Relaxed structures from a DFT study of AlEt3 adsorbed on bare NiSi(010), in the setting Pnma, whose b is the shortest axis

They can include metastable forms and reference structures, such as a clean host or a free molecule. Learned potentials proposed many of the starting structures, and made any amorphous part.

A slab (AlC6H15Ni40Si40), relaxed in r2SCAN+rVV10 with the first 32 atoms held:
102
Lattice="10.1792 0 0 0 11.0949 0 0 0 28" pbc="T T F"
Si 4.181 0.468 5
Si 9.271 0.468 5
Si 1.636 2.305 5
Si 6.726 2.305 5
Ni 5.048 3.819 5
Ni 10.138 3.819 5
Ni 2.503 4.502 5
Ni 7.593 4.502 5
Si 4.181 6.016 5
Si 9.271 6.016 5
Si 1.636 7.853 5
Si 6.726 7.853 5
Ni 5.048 9.367 5
Ni 10.138 9.367 5
Ni 2.503 10.049 5
Ni 7.593 10.049 5
Ni 2.586 1.046 6.674
Ni 7.676 1.046 6.674
Ni 0.041 1.728 6.674
Ni 5.131 1.728 6.674
Si 3.453 3.242 6.674
Si 8.543 3.242 6.674
Si 0.908 5.079 6.674
Si 5.998 5.079 6.674
Ni 2.586 6.593 6.674
Ni 7.676 6.593 6.674
Ni 0.041 7.276 6.674
Ni 5.131 7.276 6.674
Si 3.453 8.79 6.674
Si 8.543 8.79 6.674
Si 0.908 10.627 6.674
Si 5.998 10.627 6.674
Si 4.171 5.847 8.181
Si 9.281 5.835 8.183
Si 1.641 8.021 8.196
Si 6.706 8.041 8.183
Ni 2.467 4.405 8.335
Si 4.152 0.577 8.415
Si 9.265 0.563 8.412
Si 1.64 2.193 8.436
Si 6.713 2.212 8.404
Ni 5.027 3.728 8.379
Ni 10.126 3.711 8.365
Ni 7.566 4.4 8.354
Ni 4.994 9.493 8.415
Ni 10.118 9.475 8.398
Ni 2.48 10.15 8.358
Ni 7.567 10.155 8.397
Ni 2.585 6.608 9.634
Ni 7.676 6.61 9.585
Ni 0.042 7.237 9.618
Ni 5.103 7.268 9.601
Si 0.893 5.13 9.912
Si 5.976 5.181 9.887
Si 8.51 8.685 9.893
Si 3.351 8.745 9.973
Ni 7.62 1.098 10.217
Ni 0.029 1.668 10.219
Ni 5.083 1.71 10.185
Si 3.45 3.325 10.159
Si 8.623 3.323 10.167
Si 5.926 10.617 10.226
Ni 2.58 1.12 10.296
Si 1.126 10.475 10.261
Si 9.223 11.068 11.439
Ni 2.457 4.94 11.544
Ni 7.561 4.964 11.495
Si 4.285 6.367 11.523
Ni 4.999 8.878 11.519
Ni 10.104 8.914 11.47
Si 6.697 2.79 11.554
Ni 4.981 4.176 11.556
Ni 10.081 4.191 11.63
Si 9.357 6.405 11.593
Si 1.638 7.344 11.565
Si 6.846 7.461 11.557
Ni 7.492 9.7 11.551
Si 1.595 2.741 11.685
Si 4.112 0.081 11.849
Ni 2.474 9.532 11.941
H 4.745 1.902 13.38
Al 3.625 8.18 13.404
C 4.573 0.834 13.539
H 6.68 0.294 13.647
H 1.515 0.664 13.663
H 0.233 10.568 13.851
C 2.212 9.715 14.079
C 5.767 0.202 14.247
H 3.682 0.773 14.17
C 1.216 10.867 14.22
H 5.618 10.226 14.423
H 2.978 5.366 14.562
H 1.748 8.849 14.579
H 3.083 9.971 14.705
H 5.017 6.8 14.99
C 4.011 7.225 15.074
H 5.954 0.677 15.214
H 1.098 0.058 15.271
C 2.998 6.108 15.366
H 1.979 6.494 15.466
H 4.042 7.934 15.909
H 3.236 5.578 16.293

A slab (AlC6H15Ni40Si40), relaxed in r2SCAN+rVV10 with the first 32 atoms held:
102
Lattice="10.1792 0 0 0 11.0949 0 0 0 28" pbc="T T F"
Si 4.181 0.468 5
Si 9.271 0.468 5
Si 1.636 2.305 5
Si 6.726 2.305 5
Ni 5.048 3.819 5
Ni 10.138 3.819 5
Ni 2.503 4.502 5
Ni 7.593 4.502 5
Si 4.181 6.016 5
Si 9.271 6.016 5
Si 1.636 7.853 5
Si 6.726 7.853 5
Ni 5.048 9.367 5
Ni 10.138 9.367 5
Ni 2.503 10.049 5
Ni 7.593 10.049 5
Ni 2.586 1.046 6.674
Ni 7.676 1.046 6.674
Ni 0.041 1.728 6.674
Ni 5.131 1.728 6.674
Si 3.453 3.242 6.674
Si 8.543 3.242 6.674
Si 0.908 5.079 6.674
Si 5.998 5.079 6.674
Ni 2.586 6.593 6.674
Ni 7.676 6.593 6.674
Ni 0.041 7.276 6.674
Ni 5.131 7.276 6.674
Si 3.453 8.79 6.674
Si 8.543 8.79 6.674
Si 0.908 10.627 6.674
Si 5.998 10.627 6.674
Si 4.174 5.849 8.185
Si 9.281 5.84 8.188
Si 1.639 8.014 8.199
Si 6.708 8.037 8.189
Ni 2.469 4.406 8.335
Si 4.151 0.573 8.411
Si 9.266 0.562 8.419
Si 1.638 2.195 8.437
Si 6.717 2.211 8.409
Ni 5.029 3.729 8.381
Ni 10.125 3.714 8.363
Ni 7.566 4.401 8.358
Ni 4.999 9.491 8.415
Ni 10.116 9.467 8.382
Ni 2.481 10.146 8.353
Ni 7.568 10.153 8.388
Ni 2.589 6.606 9.639
Ni 7.679 6.614 9.595
Ni 0.039 7.24 9.63
Ni 5.106 7.268 9.613
Si 0.895 5.128 9.915
Si 5.974 5.185 9.893
Si 8.514 8.703 9.899
Si 3.359 8.74 9.954
Ni 7.63 1.092 10.227
Ni 0.028 1.663 10.231
Ni 5.085 1.71 10.174
Si 3.449 3.323 10.161
Si 8.623 3.317 10.166
Si 1.07 10.502 10.227
Si 5.945 10.61 10.224
Ni 2.576 1.111 10.287
Si 9.232 0.005 11.542
Si 6.689 2.793 11.548
Ni 2.458 4.935 11.547
Ni 7.563 4.957 11.494
Si 6.846 7.479 11.549
Ni 4.987 8.883 11.526
Ni 10.106 8.93 11.48
Ni 4.974 4.193 11.563
Ni 10.085 4.176 11.627
Si 4.269 6.4 11.562
Si 9.361 6.39 11.595
Si 1.64 7.342 11.565
Ni 7.503 9.712 11.566
Si 1.603 2.726 11.698
Si 4.124 0.095 11.817
Ni 2.465 9.557 11.858
H 4.745 1.904 13.366
C 4.523 0.845 13.523
Al 3.602 8.319 13.472
H 1.687 10.617 13.587
H 6.596 0.224 13.752
H 3.592 0.824 14.098
H 0.212 8.698 14.08
C 2.128 9.725 14.054
C 5.651 0.176 14.302
H 5.832 6.206 14.386
H 5.451 10.209 14.485
C 1.029 8.934 14.768
H 2.837 10.14 14.783
H 6.38 7.771 14.959
C 4.221 7.471 15.139
C 5.665 6.966 15.154
H 1.382 7.982 15.176
H 5.803 0.655 15.273
H 3.537 6.638 15.347
H 0.606 9.506 15.6
H 4.059 8.192 15.95
H 5.929 6.519 16.116

A slab (AlC6H15Ni40Si40), relaxed in r2SCAN+rVV10 with the first 32 atoms held:
102
Lattice="10.1792 0 0 0 11.0949 0 0 0 28" pbc="T T F"
Si 4.181 0.468 5
Si 9.271 0.468 5
Si 1.636 2.305 5
Si 6.726 2.305 5
Ni 5.048 3.819 5
Ni 10.138 3.819 5
Ni 2.503 4.502 5
Ni 7.593 4.502 5
Si 4.181 6.016 5
Si 9.271 6.016 5
Si 1.636 7.853 5
Si 6.726 7.853 5
Ni 5.048 9.367 5
Ni 10.138 9.367 5
Ni 2.503 10.049 5
Ni 7.593 10.049 5
Ni 2.586 1.046 6.674
Ni 7.676 1.046 6.674
Ni 0.041 1.728 6.674
Ni 5.131 1.728 6.674
Si 3.453 3.242 6.674
Si 8.543 3.242 6.674
Si 0.908 5.079 6.674
Si 5.998 5.079 6.674
Ni 2.586 6.593 6.674
Ni 7.676 6.593 6.674
Ni 0.041 7.276 6.674
Ni 5.131 7.276 6.674
Si 3.453 8.79 6.674
Si 8.543 8.79 6.674
Si 0.908 10.627 6.674
Si 5.998 10.627 6.674
Si 4.174 5.847 8.186
Si 9.279 5.842 8.189
Si 1.638 8.018 8.197
Si 6.71 8.033 8.189
Ni 2.47 4.403 8.344
Si 4.152 0.574 8.414
Si 9.263 0.562 8.418
Si 1.639 2.189 8.445
Si 6.715 2.212 8.408
Ni 5.028 3.727 8.38
Ni 10.127 3.714 8.367
Ni 7.565 4.402 8.356
Ni 5 9.487 8.405
Ni 10.114 9.467 8.377
Ni 2.482 10.149 8.353
Ni 7.567 10.151 8.385
Ni 2.589 6.613 9.639
Ni 7.677 6.613 9.601
Ni 0.039 7.245 9.63
Ni 5.107 7.265 9.61
Si 0.889 5.139 9.911
Si 5.971 5.18 9.9
Si 8.514 8.704 9.899
Si 3.368 8.745 9.95
Ni 7.628 1.093 10.222
Ni 0.02 1.663 10.232
Ni 5.085 1.706 10.184
Si 3.462 3.322 10.165
Si 8.613 3.318 10.162
Si 1.047 10.512 10.217
Si 5.954 10.599 10.209
Ni 2.578 1.105 10.311
Ni 2.455 4.937 11.532
Ni 7.56 4.955 11.498
Ni 4.992 8.87 11.53
Ni 10.102 8.937 11.482
Si 9.218 0.014 11.56
Si 6.687 2.79 11.553
Ni 4.973 4.193 11.583
Ni 10.074 4.185 11.622
Si 4.266 6.405 11.561
Si 9.357 6.4 11.596
Si 1.646 7.37 11.561
Si 6.85 7.475 11.56
Ni 7.502 9.707 11.564
Si 1.583 2.74 11.661
Si 4.178 0.086 11.826
Ni 2.473 9.608 11.835
H 5.852 0.928 13.395
C 4.786 0.705 13.529
H 4.147 2.783 13.49
Al 3.555 8.351 13.461
H 1.703 10.718 13.528
H 0.193 8.823 14.047
C 2.123 9.827 14.018
C 4.067 1.901 14.139
H 4.758 10.949 14.218
H 3.002 1.708 14.285
H 5.559 6.031 14.405
C 0.998 9.081 14.741
H 2.83 10.252 14.743
H 6.303 7.54 14.899
H 4.498 2.172 15.107
C 5.505 6.834 15.145
C 4.132 7.508 15.144
H 1.331 8.145 15.2
H 3.36 6.773 15.407
H 0.563 9.695 15.536
H 4.08 8.276 15.926
H 5.742 6.396 16.119

A slab (AlC6H15Ni40Si40), relaxed in r2SCAN+rVV10 with the first 32 atoms held:
102
Lattice="10.1792 0 0 0 11.0949 0 0 0 28" pbc="T T F"
Si 4.181 0.468 5
Si 9.271 0.468 5
Si 1.636 2.305 5
Si 6.726 2.305 5
Ni 5.048 3.819 5
Ni 10.138 3.819 5
Ni 2.503 4.502 5
Ni 7.593 4.502 5
Si 4.181 6.016 5
Si 9.271 6.016 5
Si 1.636 7.853 5
Si 6.726 7.853 5
Ni 5.048 9.367 5
Ni 10.138 9.367 5
Ni 2.503 10.049 5
Ni 7.593 10.049 5
Ni 2.586 1.046 6.674
Ni 7.676 1.046 6.674
Ni 0.041 1.728 6.674
Ni 5.131 1.728 6.674
Si 3.453 3.242 6.674
Si 8.543 3.242 6.674
Si 0.908 5.079 6.674
Si 5.998 5.079 6.674
Ni 2.586 6.593 6.674
Ni 7.676 6.593 6.674
Ni 0.041 7.276 6.674
Ni 5.131 7.276 6.674
Si 3.453 8.79 6.674
Si 8.543 8.79 6.674
Si 0.908 10.627 6.674
Si 5.998 10.627 6.674
Si 4.18 5.837 8.175
Si 9.273 5.844 8.191
Si 1.63 8.028 8.191
Si 6.715 8.037 8.19
Ni 2.466 4.409 8.33
Si 4.158 0.572 8.398
Si 9.273 0.568 8.422
Si 1.62 2.22 8.397
Si 6.717 2.204 8.417
Ni 5.032 3.722 8.376
Ni 10.112 3.72 8.367
Ni 7.564 4.396 8.368
Ni 4.997 9.487 8.412
Ni 10.116 9.478 8.397
Ni 2.478 10.148 8.379
Ni 7.58 10.152 8.378
Ni 2.575 6.597 9.591
Ni 7.672 6.614 9.607
Ni 0.042 7.241 9.629
Ni 5.1 7.262 9.587
Si 0.89 5.129 9.915
Si 5.966 5.176 9.902
Si 8.519 8.699 9.915
Si 3.336 8.701 9.982
Ni 7.641 1.099 10.238
Ni 2.543 1.162 10.21
Ni 0.025 1.662 10.243
Ni 5.073 1.681 10.199
Si 8.612 3.318 10.193
Si 3.475 3.353 10.167
Si 6.058 10.557 10.203
Si 1.115 10.476 10.285
Si 4.01 10.992 11.428
Ni 2.475 4.98 11.544
Ni 7.554 4.953 11.505
Ni 5.008 8.86 11.508
Ni 10.124 8.908 11.507
Si 9.245 11.088 11.549
Si 6.664 2.776 11.582
Ni 4.976 4.209 11.601
Ni 10.078 4.21 11.639
Si 4.295 6.432 11.564
Si 9.341 6.415 11.594
Si 1.657 7.297 11.564
Si 6.842 7.44 11.584
Ni 7.535 9.667 11.624
Si 1.603 2.779 11.666
Ni 2.487 9.43 12.011
H 4.919 0.723 13.221
H 1.618 10.839 13.671
Al 3.972 8.878 13.877
H 0.021 8.961 13.938
C 1.998 9.864 14.003
C 5.049 0.546 14.316
H 5.632 6.147 14.341
H 6.311 9.891 14.317
H 3.138 6.49 14.549
H 5.876 1.214 14.584
C 0.877 9.027 14.618
C 5.298 10.178 14.628
H 4.139 0.933 14.781
H 1.191 8.003 14.828
H 2.675 10.184 14.824
C 3.835 7.228 14.961
C 5.191 6.574 15.247
H 5.915 7.293 15.641
H 0.514 9.467 15.552
H 5.273 10.026 15.717
H 3.387 7.557 15.911
H 5.115 5.761 15.976

A slab (AlC6H15Ni40Si40), relaxed in r2SCAN+rVV10 with the first 32 atoms held:
102
Lattice="10.1792 0 0 0 11.0949 0 0 0 28" pbc="T T F"
Si 4.181 0.468 5
Si 9.271 0.468 5
Si 1.636 2.305 5
Si 6.726 2.305 5
Ni 5.048 3.819 5
Ni 10.138 3.819 5
Ni 2.503 4.502 5
Ni 7.593 4.502 5
Si 4.181 6.016 5
Si 9.271 6.016 5
Si 1.636 7.853 5
Si 6.726 7.853 5
Ni 5.048 9.367 5
Ni 10.138 9.367 5
Ni 2.503 10.049 5
Ni 7.593 10.049 5
Ni 2.586 1.046 6.674
Ni 7.676 1.046 6.674
Ni 0.041 1.728 6.674
Ni 5.131 1.728 6.674
Si 3.453 3.242 6.674
Si 8.543 3.242 6.674
Si 0.908 5.079 6.674
Si 5.998 5.079 6.674
Ni 2.586 6.593 6.674
Ni 7.676 6.593 6.674
Ni 0.041 7.276 6.674
Ni 5.131 7.276 6.674
Si 3.453 8.79 6.674
Si 8.543 8.79 6.674
Si 0.908 10.627 6.674
Si 5.998 10.627 6.674
Si 4.161 5.832 8.185
Si 9.274 5.846 8.193
Si 1.631 8.022 8.183
Si 6.735 8.032 8.186
Ni 10.105 9.468 8.341
Si 4.167 0.564 8.406
Si 9.275 0.588 8.444
Si 1.607 2.197 8.417
Si 6.719 2.21 8.42
Ni 5.019 3.714 8.392
Ni 10.115 3.718 8.355
Ni 2.45 4.379 8.405
Ni 7.569 4.397 8.383
Ni 5.02 9.47 8.36
Ni 2.483 10.141 8.379
Ni 7.583 10.158 8.367
Ni 2.559 6.599 9.609
Ni 7.674 6.625 9.621
Ni 0.043 7.259 9.625
Ni 5.132 7.256 9.593
Si 5.964 5.173 9.891
Si 3.426 8.684 9.893
Si 8.527 8.733 9.91
Si 0.814 5.117 9.964
Ni 2.536 1.07 10.19
Ni 7.662 1.108 10.231
Ni 5.072 1.679 10.223
Si 3.385 3.267 10.217
Si 8.698 3.361 10.229
Si 0.918 10.548 10.161
Si 6.08 10.547 10.167
Ni 0.036 1.668 10.317
Si 6.659 2.771 11.518
Ni 7.55 4.936 11.47
Ni 2.444 5.009 11.542
Si 9.283 6.5 11.538
Ni 5.018 8.903 11.495
Ni 10.099 8.924 11.536
Si 4.142 11.066 11.536
Ni 4.946 4.169 11.553
Si 4.305 6.406 11.566
Si 1.741 7.477 11.551
Si 6.821 7.463 11.596
Ni 2.429 9.677 11.573
Ni 7.537 9.677 11.628
Si 9.234 0.021 11.672
Si 1.614 2.718 11.876
Ni 10.087 4.271 11.901
H 3.338 1.688 13.24
H 8.494 2.175 13.436
Al 1.008 5.572 13.419
C 2.33 2.026 13.51
H 1.778 1.115 13.772
C 9.437 4.074 13.907
H 8.501 4.642 13.867
C 9.115 2.618 14.222
H 10.004 1.994 14.313
H 3.002 3.877 14.419
H 0.011 8.258 14.614
C 2.448 2.973 14.697
H 9.931 4.481 14.808
H 2.215 7.094 15.025
H 1.476 3.267 15.096
C 1.272 6.542 15.104
H 8.553 2.534 15.158
C 0.118 7.51 15.404
H 2.998 2.504 15.517
H 9.338 6.99 15.483
H 1.401 5.833 15.93
H 0.275 8.046 16.344

A slab (AlC6H15Ni40Si40), relaxed in r2SCAN+rVV10 with the first 32 atoms held:
102
Lattice="10.1792 0 0 0 11.0949 0 0 0 28" pbc="T T F"
Si 4.181 0.468 5
Si 9.271 0.468 5
Si 1.636 2.305 5
Si 6.726 2.305 5
Ni 5.048 3.819 5
Ni 10.138 3.819 5
Ni 2.503 4.502 5
Ni 7.593 4.502 5
Si 4.181 6.016 5
Si 9.271 6.016 5
Si 1.636 7.853 5
Si 6.726 7.853 5
Ni 5.048 9.367 5
Ni 10.138 9.367 5
Ni 2.503 10.049 5
Ni 7.593 10.049 5
Ni 2.586 1.046 6.674
Ni 7.676 1.046 6.674
Ni 0.041 1.728 6.674
Ni 5.131 1.728 6.674
Si 3.453 3.242 6.674
Si 8.543 3.242 6.674
Si 0.908 5.079 6.674
Si 5.998 5.079 6.674
Ni 2.586 6.593 6.674
Ni 7.676 6.593 6.674
Ni 0.041 7.276 6.674
Ni 5.131 7.276 6.674
Si 3.453 8.79 6.674
Si 8.543 8.79 6.674
Si 0.908 10.627 6.674
Si 5.998 10.627 6.674
Si 9.248 5.827 8.183
Si 4.188 5.85 8.198
Si 1.647 8.035 8.181
Si 6.715 8.021 8.182
Ni 5.012 9.463 8.334
Si 4.186 0.58 8.435
Si 9.257 0.561 8.403
Si 1.633 2.211 8.411
Si 6.696 2.196 8.414
Ni 5.025 3.72 8.358
Ni 10.113 3.714 8.397
Ni 2.485 4.394 8.399
Ni 7.538 4.374 8.418
Ni 10.11 9.47 8.356
Ni 7.571 10.14 8.38
Ni 2.492 10.158 8.364
Ni 2.588 6.634 9.615
Ni 7.646 6.602 9.604
Ni 0.041 7.26 9.578
Ni 5.131 7.261 9.641
Si 0.879 5.185 9.89
Si 3.437 8.739 9.912
Si 8.518 8.686 9.889
Si 5.892 5.125 9.973
Ni 2.576 1.106 10.218
Ni 7.627 1.061 10.184
Ni 10.167 1.673 10.216
Si 8.473 3.244 10.223
Si 0.992 10.545 10.167
Si 5.992 10.541 10.159
Ni 5.125 1.651 10.294
Si 3.681 3.398 10.265
Si 1.592 2.803 11.431
Ni 10.039 4.166 11.545
Ni 2.473 4.96 11.469
Ni 7.551 4.98 11.505
Si 9.391 6.404 11.542
Si 6.82 7.498 11.533
Ni 4.997 8.931 11.547
Ni 10.108 8.903 11.49
Si 4.185 6.531 11.577
Si 1.723 7.461 11.593
Ni 2.446 9.675 11.631
Ni 7.523 9.691 11.556
Si 9.241 11.075 11.55
Si 4.139 0.033 11.686
Si 6.654 2.693 11.847
Ni 5.022 4.35 11.95
H 7.275 0.864 13.373
Al 6.232 5.656 13.417
C 7.108 1.933 13.537
H 4.008 2.152 13.654
H 9.217 2.461 13.65
H 2.758 3.376 13.854
C 4.763 4.171 14.084
H 6.215 1.996 14.165
C 8.304 2.557 14.248
C 3.733 3.047 14.218
H 8.161 3.628 14.426
H 8.008 8.092 14.425
H 4.327 5.046 14.593
H 5.625 3.881 14.707
H 8.915 6.648 14.834
C 6.763 6.445 15.137
C 8.058 7.258 15.131
H 8.486 2.079 15.215
H 3.611 2.757 15.267
H 5.923 7.075 15.46
H 6.822 5.639 15.879
H 8.279 7.677 16.116

A slab (AlC6H15Ni40Si40), relaxed in r2SCAN+rVV10 with the first 32 atoms held:
102
Lattice="10.1792 0 0 0 11.0949 0 0 0 28" pbc="T T F"
Si 4.181 0.468 5
Si 9.271 0.468 5
Si 1.636 2.305 5
Si 6.726 2.305 5
Ni 5.048 3.819 5
Ni 10.138 3.819 5
Ni 2.503 4.502 5
Ni 7.593 4.502 5
Si 4.181 6.016 5
Si 9.271 6.016 5
Si 1.636 7.853 5
Si 6.726 7.853 5
Ni 5.048 9.367 5
Ni 10.138 9.367 5
Ni 2.503 10.049 5
Ni 7.593 10.049 5
Ni 2.586 1.046 6.674
Ni 7.676 1.046 6.674
Ni 0.041 1.728 6.674
Ni 5.131 1.728 6.674
Si 3.453 3.242 6.674
Si 8.543 3.242 6.674
Si 0.908 5.079 6.674
Si 5.998 5.079 6.674
Ni 2.586 6.593 6.674
Ni 7.676 6.593 6.674
Ni 0.041 7.276 6.674
Ni 5.131 7.276 6.674
Si 3.453 8.79 6.674
Si 8.543 8.79 6.674
Si 0.908 10.627 6.674
Si 5.998 10.627 6.674
Si 9.264 5.842 8.193
Si 4.183 5.85 8.194
Si 1.639 8.027 8.198
Si 6.716 8.023 8.194
Ni 2.486 10.144 8.345
Si 4.166 0.56 8.41
Si 9.257 0.559 8.409
Si 1.647 2.205 8.428
Si 6.707 2.207 8.406
Ni 5.03 3.73 8.363
Ni 10.132 3.719 8.358
Ni 2.48 4.406 8.362
Ni 7.552 4.394 8.38
Ni 5.005 9.465 8.353
Ni 10.107 9.473 8.392
Ni 7.568 10.141 8.384
Ni 2.591 6.628 9.625
Ni 7.652 6.6 9.618
Ni 0.034 7.253 9.615
Ni 5.114 7.264 9.62
Si 0.888 5.164 9.905
Si 8.488 8.693 9.927
Si 5.92 5.158 9.962
Si 3.425 8.759 9.956
Ni 7.628 1.078 10.207
Ni 0.028 1.67 10.211
Ni 5.105 1.67 10.189
Si 3.546 3.349 10.193
Si 8.639 3.317 10.157
Si 1.071 10.525 10.203
Si 5.955 10.545 10.197
Ni 2.594 1.116 10.253
Si 6.684 2.796 11.488
Ni 7.584 4.929 11.485
Ni 2.466 4.956 11.512
Ni 10.114 8.921 11.473
Si 9.236 11.072 11.477
Si 1.607 2.756 11.593
Ni 10.092 4.197 11.62
Si 9.371 6.417 11.587
Si 4.25 6.472 11.594
Si 1.721 7.426 11.588
Si 6.811 7.445 11.576
Ni 5.003 8.9 11.562
Ni 7.499 9.693 11.627
Ni 2.473 9.643 11.737
Si 4.185 0.094 11.826
Ni 4.979 4.238 11.756
H 4.161 3.213 13.057
H 1.707 10.395 13.279
H 6.927 10.351 13.488
H 7.548 0.782 14.126
C 4.588 3.042 14.082
H 5.66 3.268 14.088
Al 4.315 1.04 14.252
C 1.956 10.309 14.369
C 7.096 10.926 14.427
H 2.674 9.495 14.501
H 1.746 1.343 14.618
H 1.005 9.987 14.81
C 2.474 0.559 14.859
H 4.02 4.984 14.949
H 2.758 3.757 15.014
H 7.845 10.365 14.993
C 3.837 3.915 15.087
C 5.77 0.017 15.157
H 5.369 10.129 15.436
H 2.524 0.536 15.958
H 5.961 0.534 16.108
H 4.133 3.666 16.11

A slab (AlC6H15Ni40Si40), relaxed in r2SCAN+rVV10 with the first 32 atoms held:
102
Lattice="10.1792 0 0 0 11.0949 0 0 0 28" pbc="T T F"
Si 4.181 0.468 5
Si 9.271 0.468 5
Si 1.636 2.305 5
Si 6.726 2.305 5
Ni 5.048 3.819 5
Ni 10.138 3.819 5
Ni 2.503 4.502 5
Ni 7.593 4.502 5
Si 4.181 6.016 5
Si 9.271 6.016 5
Si 1.636 7.853 5
Si 6.726 7.853 5
Ni 5.048 9.367 5
Ni 10.138 9.367 5
Ni 2.503 10.049 5
Ni 7.593 10.049 5
Ni 2.586 1.046 6.674
Ni 7.676 1.046 6.674
Ni 0.041 1.728 6.674
Ni 5.131 1.728 6.674
Si 3.453 3.242 6.674
Si 8.543 3.242 6.674
Si 0.908 5.079 6.674
Si 5.998 5.079 6.674
Ni 2.586 6.593 6.674
Ni 7.676 6.593 6.674
Ni 0.041 7.276 6.674
Ni 5.131 7.276 6.674
Si 3.453 8.79 6.674
Si 8.543 8.79 6.674
Si 0.908 10.627 6.674
Si 5.998 10.627 6.674
Si 4.186 5.848 8.196
Si 9.25 5.828 8.184
Si 1.647 8.033 8.183
Si 6.716 8.022 8.181
Ni 5.012 9.463 8.335
Si 4.185 0.581 8.436
Si 9.258 0.561 8.403
Si 1.631 2.211 8.411
Si 6.697 2.197 8.415
Ni 5.025 3.719 8.358
Ni 10.112 3.714 8.397
Ni 2.484 4.394 8.398
Ni 7.538 4.375 8.416
Ni 10.111 9.469 8.354
Ni 7.571 10.14 8.379
Ni 2.492 10.158 8.364
Ni 2.587 6.632 9.617
Ni 7.648 6.601 9.603
Ni 0.042 7.259 9.585
Ni 5.13 7.261 9.635
Si 0.876 5.184 9.893
Si 3.438 8.739 9.912
Si 8.521 8.688 9.888
Si 5.895 5.124 9.972
Ni 2.574 1.105 10.219
Ni 7.628 1.062 10.184
Ni 10.165 1.675 10.217
Si 8.472 3.249 10.225
Si 0.989 10.545 10.167
Si 5.994 10.543 10.159
Ni 5.125 1.653 10.295
Si 3.672 3.393 10.261
Si 1.589 2.8 11.438
Ni 2.47 4.955 11.469
Ni 7.545 4.987 11.516
Si 6.829 7.501 11.526
Ni 5.001 8.929 11.545
Ni 10.107 8.904 11.495
Ni 10.037 4.168 11.55
Si 9.39 6.407 11.556
Si 4.184 6.524 11.567
Si 1.724 7.463 11.592
Ni 2.446 9.677 11.63
Ni 7.525 9.692 11.557
Si 9.242 11.077 11.554
Si 4.14 0.032 11.685
Si 6.657 2.692 11.849
Ni 5.02 4.337 11.941
H 7.291 0.869 13.377
Al 6.179 5.681 13.404
C 7.118 1.937 13.538
H 9.223 2.481 13.647
H 4.051 2.113 13.66
H 2.775 3.31 13.849
C 4.759 4.153 14.079
H 6.226 1.996 14.168
C 8.311 2.57 14.247
C 3.756 3.006 14.218
H 8.159 3.639 14.426
H 4.3 5.02 14.581
H 5.532 8.478 14.603
H 5.628 3.891 14.704
H 7.585 7.052 14.984
C 6.583 6.621 15.079
H 8.499 2.093 15.213
H 3.637 2.719 15.268
C 5.568 7.728 15.399
H 4.554 7.335 15.511
H 6.631 5.902 15.905
H 5.818 8.248 16.328

The free adsorbate (AlC6H15), relaxed in r2SCAN+rVV10:
22
AlC6H15
Al 0.003 -0.002 0.007
C -2.974 -0.048 -0.083
C -1.747 0.868 -0.177
H -3.915 0.498 -0.192
H -2.959 -0.82 -0.856
H -3.014 -0.569 0.876
H -1.814 1.662 0.58
H -1.76 1.416 -1.129
C 1.522 -2.513 0.51
C 0.112 -1.934 0.338
H 2.046 -2.052 1.35
H 1.514 -3.592 0.689
H 2.138 -2.339 -0.375
H -0.408 -2.45 -0.48
H -0.5 -2.167 1.221
C 1.448 2.557 -0.449
C 1.642 1.068 -0.136
H 0.938 2.703 -1.405
H 0.835 3.051 0.309
H 2.394 3.102 -0.504
H 2.207 0.953 0.799
H 2.293 0.608 -0.891
